CrCo7Rh (Imm2)

This crystal was modelled from CrRh8 (I4/mmm; itself a constructed crystal) by replacing 87.5% of the Rh by Co in an ordered pattern.

We optimised the atoms and lattice with plane-wave r2SCAN in VASP, keeping the symmetry. For comparison we relaxed it with the machine-learned potential MACE-MPA-0.

Computing times, on virtual CPUs of a shared Intel Xeon server
Method | k-points | One run
r2SCAN (VASP) | 9×9×9 | not given
MACE-MPA-0 | n/a | under 1 s on 1 CPU
PBEsol+DMFT (w2dynamics) | 10×10×10 | 21 min on 16 CPUs
One run is the wall time to compute the 9-atom cell from scratch, at fixed geometry with those k-points, plus any analysis of its bands, orbitals and charges, which differs between methods. DMFT's k-points and times are for primitive cells, which can have fewer atoms, and one run covers its bands and all the iterations of its loop.

r2SCAN tends to overstate a metal's moments. Bulk CrCo7Rh was computed with parallel spins. At its relaxed geometry under PBEsol, one antiparallel start ends about 45 meV per magnetic atom higher, and no other order was tried. That test may not hold for r2SCAN, which finds much larger moments.

The crystal is orthorhombic (Imm2). Its primitive cell in POSCAR format:
CrCo7Rh
1.0
-3.8197 3.8011 1.7787
3.8197 -3.8011 1.7787
3.8197 3.8011 -1.7787
Cr Co Rh
1 7 1
Direct
0.9996 0 0.9996
0.3343 0.3231 0.6574
0.6692 0.6651 0.3343
0.3343 0.6769 0.0113
0.6692 0.3349 0.0042
0.9964 0.3331 0.3295
0.9964 0.6669 0.6633
0.3318 0 0.3318
0.6686 0 0.6686

Formation energy (eV/atom): MACE-MPA-0 gives 0.061
Volume per atom (Å³): MACE-MPA-0 gives 11.35
Bulk modulus (GPa): MACE-MPA-0 gives 201

Dynamical mean-field theory (PBEsol+DMFT in w2dynamics; U = 7.3 eV and J = 0.88 eV on Co d; U = 4.5 eV and J = 0.7 eV on Cr d; U = 4.5 eV and J = 0.67 eV on Rh d) describes the paramagnet at 600 K. Such results depend on U and J. The paramagnet is a Fermi liquid. It has a mass enhancement of 2.0 and no large unscreened d moment.

At 0 K, MACE-MPA-0 finds no imaginary vibration in a supercell of 72 atoms. In r2SCAN it is unstable against its elements.